Relaxed structures from a DFT study of cyclo[C(CCH)CCHCHCHCH] adsorbed on Mo(110)

They can include metastable forms and reference structures, such as a clean host or a free molecule. Learned potentials proposed many of the starting structures, and made any amorphous part.

A slab (C8H5Mo64), relaxed in rev-vdW-DF2 with the first 32 atoms held:
77
Lattice="10.9074 0 0 -3.6358 10.2836 0 0 0 22.5" pbc="T T F"
Mo 0 0 6
Mo 2.727 0 6
Mo 5.454 0 6
Mo 8.181 0 6
Mo -0.909 2.571 6
Mo 1.818 2.571 6
Mo 4.545 2.571 6
Mo 7.272 2.571 6
Mo -1.818 5.142 6
Mo 0.909 5.142 6
Mo 3.636 5.142 6
Mo 6.363 5.142 6
Mo -2.727 7.713 6
Mo 0 7.713 6
Mo 2.727 7.713 6
Mo 5.454 7.713 6
Mo 0.909 1.285 8.226
Mo 3.636 1.285 8.226
Mo 6.363 1.285 8.226
Mo 9.089 1.285 8.226
Mo 0 3.856 8.226
Mo 2.727 3.856 8.226
Mo 5.454 3.856 8.226
Mo 8.181 3.856 8.226
Mo -0.909 6.427 8.226
Mo 1.818 6.427 8.226
Mo 4.545 6.427 8.226
Mo 7.272 6.427 8.226
Mo -1.818 8.998 8.226
Mo 0.909 8.998 8.226
Mo 3.636 8.998 8.226
Mo 6.363 8.998 8.226
Mo -0.891 2.587 10.426
Mo -1.787 5.167 10.437
Mo 0.921 5.155 10.446
Mo -2.717 7.735 10.436
Mo 1.789 10.266 10.439
Mo 2.719 0.003 10.467
Mo 8.142 -0.001 10.458
Mo 10.902 0.008 10.466
Mo 4.538 2.528 10.454
Mo 7.256 2.533 10.459
Mo 1.804 2.584 10.491
Mo 3.635 5.139 10.486
Mo 6.37 5.142 10.458
Mo -0.004 7.714 10.477
Mo 2.728 7.713 10.477
Mo 5.457 7.713 10.485
Mo 8.193 3.885 12.539
Mo 0.929 1.238 12.629
Mo 3.676 1.306 12.608
Mo 9.149 1.272 12.62
Mo 2.667 3.888 12.623
Mo 5.384 3.868 12.619
Mo -0.897 6.437 12.58
Mo 1.837 6.422 12.616
Mo -1.854 8.989 12.602
Mo 0.915 9.042 12.603
Mo 3.623 9.032 12.598
Mo 6.346 8.98 12.601
Mo -0.025 3.854 12.742
Mo 4.536 6.437 12.707
Mo 7.245 6.447 12.658
Mo 6.411 1.362 12.79
C 6.92 4.606 14.073
C 5.815 5.476 14.233
C 7.764 2.246 14.339
C 7.924 3.695 14.655
C 8.888 1.399 14.78
C -0.681 1.948 14.818
C 9.266 4.221 14.873
C -0.491 3.381 14.966
H 8.695 0.411 15.202
H 0.128 1.299 15.184
H -1.553 5.269 15.182
H 5.447 5.686 15.25
H 0.397 3.747 15.488

A slab (C8H5Mo64), relaxed in rev-vdW-DF2 with the first 32 atoms held:
77
Lattice="10.9074 0 0 -3.6358 10.2836 0 0 0 22.5" pbc="T T F"
Mo 0 0 6
Mo 2.727 0 6
Mo 5.454 0 6
Mo 8.181 0 6
Mo -0.909 2.571 6
Mo 1.818 2.571 6
Mo 4.545 2.571 6
Mo 7.272 2.571 6
Mo -1.818 5.142 6
Mo 0.909 5.142 6
Mo 3.636 5.142 6
Mo 6.363 5.142 6
Mo -2.727 7.713 6
Mo 0 7.713 6
Mo 2.727 7.713 6
Mo 5.454 7.713 6
Mo 0.909 1.285 8.226
Mo 3.636 1.285 8.226
Mo 6.363 1.285 8.226
Mo 9.089 1.285 8.226
Mo 0 3.856 8.226
Mo 2.727 3.856 8.226
Mo 5.454 3.856 8.226
Mo 8.181 3.856 8.226
Mo -0.909 6.427 8.226
Mo 1.818 6.427 8.226
Mo 4.545 6.427 8.226
Mo 7.272 6.427 8.226
Mo -1.818 8.998 8.226
Mo 0.909 8.998 8.226
Mo 3.636 8.998 8.226
Mo 6.363 8.998 8.226
Mo 1.818 2.584 10.431
Mo 4.529 2.588 10.426
Mo -1.797 5.164 10.44
Mo -2.719 7.716 10.442
Mo 4.517 10.25 10.424
Mo 2.705 0.012 10.494
Mo -0.895 2.591 10.482
Mo 7.292 2.583 10.463
Mo 3.648 5.145 10.463
Mo 6.39 5.132 10.476
Mo 0.922 5.162 10.451
Mo -0.009 7.722 10.465
Mo 2.715 7.7 10.464
Mo 5.475 7.696 10.466
Mo 1.799 10.276 10.48
Mo 7.266 10.28 10.495
Mo 9.018 1.12 12.589
Mo 3.512 1.34 12.625
Mo 6.179 1.392 12.581
Mo -0.029 3.789 12.633
Mo 2.754 3.844 12.584
Mo 5.424 3.849 12.627
Mo 1.816 6.429 12.578
Mo 4.547 6.441 12.621
Mo 7.295 6.403 12.619
Mo -0.919 6.463 12.585
Mo 3.733 8.901 12.642
Mo 6.484 8.906 12.634
Mo -1.759 8.978 12.624
Mo 1 9.073 12.701
Mo 0.905 1.317 12.835
Mo 8.155 3.804 12.781
C 7.48 0.355 14.018
C 2.543 10.05 14.139
C 8.558 2.545 14.395
C -1.163 3.383 14.641
C 8.547 1.129 14.695
C 9.856 0.48 14.752
C 0.15 2.692 14.753
C 0.186 1.238 14.932
H 6.242 9.699 15.047
H 2.095 9.927 15.135
H 0.929 3.244 15.29
H -1.279 4.247 15.306
H 0.958 0.825 15.588

A slab (C8H5Mo64), relaxed in rev-vdW-DF2 with the first 32 atoms held:
77
Lattice="10.9074 0 0 -3.6358 10.2836 0 0 0 22.5" pbc="T T F"
Mo 0 0 6
Mo 2.727 0 6
Mo 5.454 0 6
Mo 8.181 0 6
Mo -0.909 2.571 6
Mo 1.818 2.571 6
Mo 4.545 2.571 6
Mo 7.272 2.571 6
Mo -1.818 5.142 6
Mo 0.909 5.142 6
Mo 3.636 5.142 6
Mo 6.363 5.142 6
Mo -2.727 7.713 6
Mo 0 7.713 6
Mo 2.727 7.713 6
Mo 5.454 7.713 6
Mo 0.909 1.285 8.226
Mo 3.636 1.285 8.226
Mo 6.363 1.285 8.226
Mo 9.089 1.285 8.226
Mo 0 3.856 8.226
Mo 2.727 3.856 8.226
Mo 5.454 3.856 8.226
Mo 8.181 3.856 8.226
Mo -0.909 6.427 8.226
Mo 1.818 6.427 8.226
Mo 4.545 6.427 8.226
Mo 7.272 6.427 8.226
Mo -1.818 8.998 8.226
Mo 0.909 8.998 8.226
Mo 3.636 8.998 8.226
Mo 6.363 8.998 8.226
Mo 4.537 2.59 10.441
Mo 7.258 2.578 10.438
Mo -2.708 7.676 10.433
Mo 7.262 10.249 10.428
Mo 5.429 0.009 10.504
Mo -0.896 2.574 10.451
Mo 1.857 2.583 10.464
Mo -1.805 5.136 10.452
Mo 0.914 5.146 10.465
Mo 6.361 5.142 10.457
Mo 3.631 5.167 10.472
Mo 0.008 7.711 10.461
Mo 2.711 7.724 10.472
Mo 5.431 7.699 10.467
Mo -0.92 10.282 10.487
Mo 4.534 10.277 10.487
Mo 0.846 1.21 12.621
Mo 6.283 1.358 12.627
Mo 8.945 1.395 12.633
Mo -0.054 3.838 12.616
Mo 8.173 3.844 12.628
Mo 2.701 3.884 12.607
Mo 5.481 3.85 12.582
Mo -0.885 6.389 12.618
Mo 4.546 6.44 12.587
Mo 7.29 6.417 12.594
Mo 1.834 6.462 12.62
Mo 6.482 8.917 12.612
Mo 0.985 9.017 12.647
Mo -1.747 8.873 12.669
Mo 3.736 9.112 12.708
Mo 3.641 1.325 12.817
C 10.279 0.344 14.046
C 5.353 10.023 14.166
C -1.88 10.135 14.357
C 0.648 0.74 14.696
C 1.001 2.168 14.708
C 2.447 2.504 14.732
C 3.122 0.163 14.809
H 2.691 3.547 15.014
C 3.44 1.521 15.082
H 0.293 2.916 15.099
H 0.118 9.641 15.206
H 4.929 9.822 15.161
H 4.375 1.824 15.554

A slab (C8H5Mo64), relaxed in rev-vdW-DF2 with the first 32 atoms held:
77
Lattice="10.9074 0 0 -3.6358 10.2836 0 0 0 22.5" pbc="T T F"
Mo 0 0 6
Mo 2.727 0 6
Mo 5.454 0 6
Mo 8.181 0 6
Mo -0.909 2.571 6
Mo 1.818 2.571 6
Mo 4.545 2.571 6
Mo 7.272 2.571 6
Mo -1.818 5.142 6
Mo 0.909 5.142 6
Mo 3.636 5.142 6
Mo 6.363 5.142 6
Mo -2.727 7.713 6
Mo 0 7.713 6
Mo 2.727 7.713 6
Mo 5.454 7.713 6
Mo 0.909 1.285 8.226
Mo 3.636 1.285 8.226
Mo 6.363 1.285 8.226
Mo 9.089 1.285 8.226
Mo 0 3.856 8.226
Mo 2.727 3.856 8.226
Mo 5.454 3.856 8.226
Mo 8.181 3.856 8.226
Mo -0.909 6.427 8.226
Mo 1.818 6.427 8.226
Mo 4.545 6.427 8.226
Mo 7.272 6.427 8.226
Mo -1.818 8.998 8.226
Mo 0.909 8.998 8.226
Mo 3.636 8.998 8.226
Mo 6.363 8.998 8.226
Mo 0.946 5.13 10.443
Mo 6.348 5.133 10.437
Mo -1.785 5.16 10.428
Mo 5.436 7.722 10.428
Mo 4.52 10.277 10.432
Mo 2.721 0.009 10.468
Mo 10.894 0.013 10.485
Mo 7.263 2.531 10.453
Mo -0.909 2.588 10.493
Mo 1.811 2.572 10.474
Mo 4.549 2.554 10.485
Mo 3.642 5.126 10.455
Mo -2.718 7.723 10.478
Mo 0.013 7.734 10.464
Mo 2.73 7.709 10.463
Mo 1.805 10.272 10.465
Mo 0.949 1.212 12.623
Mo 3.615 1.254 12.611
Mo 2.735 3.84 12.625
Mo 5.449 3.895 12.648
Mo 8.184 3.982 12.553
Mo -0.768 6.326 12.623
Mo 1.823 6.38 12.612
Mo 4.556 6.425 12.615
Mo 7.128 6.55 12.6
Mo 0.911 8.999 12.588
Mo 3.648 8.979 12.585
Mo 6.29 9.056 12.608
Mo 9.082 1.256 12.736
Mo 6.449 1.351 12.711
Mo -1.865 8.861 12.704
Mo 0.053 3.751 12.782
C 8.601 5.618 14.005
C -2.226 7.043 14.147
C 9.498 3.331 14.374
C 7.053 3.799 14.731
C 8.429 4.297 14.653
C 9.245 1.936 14.801
C 7.866 1.452 14.884
C 6.759 2.386 14.887
H 6.27 4.521 15.014
H -2.21 7.489 15.152
H 7.702 0.488 15.37
H 10.01 1.402 15.371
H 5.852 2.108 15.43

A slab (C8H5Mo64), relaxed in rev-vdW-DF2 with the first 32 atoms held:
77
Lattice="10.9074 0 0 -3.6358 10.2836 0 0 0 22.5" pbc="T T F"
Mo 0 0 6
Mo 2.727 0 6
Mo 5.454 0 6
Mo 8.181 0 6
Mo -0.909 2.571 6
Mo 1.818 2.571 6
Mo 4.545 2.571 6
Mo 7.272 2.571 6
Mo -1.818 5.142 6
Mo 0.909 5.142 6
Mo 3.636 5.142 6
Mo 6.363 5.142 6
Mo -2.727 7.713 6
Mo 0 7.713 6
Mo 2.727 7.713 6
Mo 5.454 7.713 6
Mo 0.909 1.285 8.226
Mo 3.636 1.285 8.226
Mo 6.363 1.285 8.226
Mo 9.089 1.285 8.226
Mo 0 3.856 8.226
Mo 2.727 3.856 8.226
Mo 5.454 3.856 8.226
Mo 8.181 3.856 8.226
Mo -0.909 6.427 8.226
Mo 1.818 6.427 8.226
Mo 4.545 6.427 8.226
Mo 7.272 6.427 8.226
Mo -1.818 8.998 8.226
Mo 0.909 8.998 8.226
Mo 3.636 8.998 8.226
Mo 6.363 8.998 8.226
Mo 5.473 0.011 10.438
Mo 8.204 0.027 10.437
Mo 1.808 2.534 10.417
Mo 0.895 5.106 10.425
Mo 4.534 2.581 10.462
Mo 7.271 2.585 10.464
Mo 9.997 2.567 10.466
Mo 9.079 5.149 10.464
Mo 3.621 5.158 10.492
Mo 6.341 5.161 10.496
Mo -2.726 7.712 10.467
Mo 0.002 7.703 10.48
Mo 2.741 7.737 10.485
Mo 5.454 7.726 10.46
Mo -3.629 10.276 10.462
Mo -0.89 10.265 10.47
Mo 0.916 1.283 12.587
Mo 3.648 1.264 12.605
Mo 6.353 1.33 12.568
Mo 9.082 1.282 12.585
Mo -0.022 3.82 12.57
Mo 2.697 3.771 12.637
Mo 8.185 3.877 12.61
Mo 1.77 6.398 12.624
Mo 7.278 6.434 12.618
Mo -0.889 6.457 12.627
Mo -1.845 9.012 12.616
Mo 3.635 8.983 12.626
Mo 6.342 8.981 12.593
Mo 5.475 3.865 12.673
Mo 4.575 6.5 12.807
Mo 0.876 9.13 12.784
C 2.93 5.285 14.125
C 4.21 4.676 14.209
C 3.054 7.636 14.311
C 2.302 6.46 14.704
C 2.476 8.955 14.657
C 0.856 6.547 14.852
C 0.27 7.867 15.02
C 1.081 9.026 15.053
H 3.118 9.743 15.071
H 4.604 4.472 15.219
H 0.313 5.681 15.239
H -0.748 7.937 15.411
H 0.707 9.93 15.534
